Relaxed crystal structures

CdGa2O2 (P-3m1), relaxed in r2SCAN:
{"group": "P-3m1", "cell": {"a": 3.074, "c": 9.538}, "sites": [["Cd", "1a", 0, 0, 0], ["Ga", "2c", 0, 0, 0.2763], ["O", "2d", "1/3", "2/3", 0.3515]]}

CdGa2O2 (Pbca), relaxed in r2SCAN:
{"group": "Pbca", "cell": {"a": 13.029, "b": 5.475, "c": 4.905}, "sites": [["Cd", "4a", 0, 0, 0], ["Ga", "8c", 0.1743, 0.9299, 0.2376], ["O", "8c", 0.2123, 0.8885, 0.6057]]}

CdGa2O2 (P21/c), relaxed in r2SCAN:
{"group": "P2_1/c", "cell": {"a": 12.708, "b": 5.402, "c": 4.942, "beta": 111.26}, "sites": [["Ga", "4e", 0.0956, 0.934, 0.1355], ["O", "4e", 0.1348, 0.8829, 0.5375], ["O", "4e", 0.2211, 0.3827, 0.6185], ["Ga", "4e", 0.2616, 0.4396, 0.291], ["Cd", "4e", 0.4378, 0.5933, 0.1692]]}

CdGa2O2 (P21/c), relaxed in r2SCAN:
{"group": "P2_1/c", "cell": {"a": 47.509, "b": 5.424, "c": 4.978, "beta": 92.87}, "sites": [["Ga", "4e", 0.0239, 0.9332, 0.0522], ["O", "4e", 0.0346, 0.8779, 0.4169], ["O", "4e", 0.054, 0.3779, 0.4262], ["Ga", "4e", 0.0646, 0.4332, 0.0716], ["Ga", "4e", 0.1124, 0.9333, 0.5131], ["O", "4e", 0.1231, 0.8779, 0.1585], ["O", "4e", 0.1425, 0.3779, 0.1678], ["Ga", "4e", 0.1532, 0.4333, 0.5325], ["Ga", "4e", 0.201, 0.9332, 0.1368], ["O", "4e", 0.2117, 0.8779, 0.5015], ["O", "4e", 0.231, 0.3779, 0.5107], ["Ga", "4e", 0.2417, 0.4331, 0.1563], ["Ga", "4e", 0.2896, 0.9336, 0.5976], ["O", "4e", 0.3, 0.8781, 0.2426], ["O", "4e", 0.3196, 0.3774, 0.2527], ["Ga", "4e", 0.3303, 0.4344, 0.6175], ["Cd", "4e", 0.3811, 0.5897, 0.7238], ["Cd", "4e", 0.413, 0.0831, 0.7252], ["Cd", "4e", 0.4484, 0.5852, 0.7326], ["Cd", "4e", 0.4821, 0.0806, 0.7437]]}

CdGa2O2 (Cmc21), relaxed in r2SCAN:
{"group": "Cmc2_1", "cell": {"a": 14.051, "b": 5.55, "c": 5.043}, "sites": [["Cd", "4a", 0, 0.2298, 0.16], ["Ga", "8b", 0.1826, 0.1779, 0.1941], ["O", "8b", 0.2238, 0.1211, 0.5459]]}

CdGa4O4 (P21/c), relaxed in r2SCAN:
{"group": "P2_1/c", "cell": {"a": 10.877, "b": 5.474, "c": 4.951, "beta": 100.07}, "sites": [["Ga", "4e", 0.1054, 0.9305, 0.0826], ["O", "4e", 0.1518, 0.8805, 0.4637], ["O", "4e", 0.2398, 0.3839, 0.4955], ["Ga", "4e", 0.2869, 0.4315, 0.1505], ["Cd", "2d", 0.5, 0.5, 0]]}

CdGa2O2 (P21/c), relaxed in r2SCAN+rVV10:
{"group": "P2_1/c", "cell": {"a": 47.342, "b": 5.384, "c": 4.935, "beta": 92.78}, "sites": [["Ga", "4e", 0.0238, 0.9337, 0.0567], ["O", "4e", 0.0342, 0.8819, 0.4253], ["O", "4e", 0.0546, 0.3819, 0.4348], ["Ga", "4e", 0.065, 0.4337, 0.0759], ["Ga", "4e", 0.1126, 0.9337, 0.5067], ["O", "4e", 0.123, 0.8819, 0.1478], ["O", "4e", 0.1434, 0.3819, 0.1573], ["Ga", "4e", 0.1538, 0.4337, 0.5259], ["Ga", "4e", 0.2014, 0.9336, 0.1393], ["O", "4e", 0.2118, 0.8819, 0.5078], ["O", "4e", 0.2322, 0.3819, 0.5173], ["Ga", "4e", 0.2426, 0.4335, 0.1585], ["Ga", "4e", 0.2903, 0.9344, 0.5891], ["O", "4e", 0.3005, 0.8818, 0.2297], ["O", "4e", 0.3211, 0.3809, 0.2399], ["Ga", "4e", 0.3315, 0.4355, 0.6084], ["Cd", "4e", 0.3818, 0.5914, 0.7295], ["Cd", "4e", 0.4135, 0.0844, 0.7285], ["Cd", "4e", 0.4487, 0.5854, 0.734], ["Cd", "4e", 0.4822, 0.0808, 0.7441]]}

CdGa2O2 (C2/m), relaxed in r2SCAN:
{"group": "C2/m", "cell": {"a": 12.601, "b": 3.03, "c": 16.452, "beta": 91.98}, "sites": [["Cd", "4i", 0.0217, 0, 0.0992], ["Cd", "4i", 0.3358, 0, 0.0481], ["Ga", "4i", 0.1763, 0, 0.4356], ["Ga", "4i", 0.2183, 0, 0.7253], ["Ga", "4i", 0.3069, 0, 0.8582], ["Ga", "4i", 0.4398, 0, 0.4016], ["O", "4i", 0.0204, 0, 0.4124], ["O", "4i", 0.2999, 0, 0.6329], ["O", "4i", 0.3351, 0, 0.4802], ["O", "4i", 0.3693, 0, 0.3005]]}
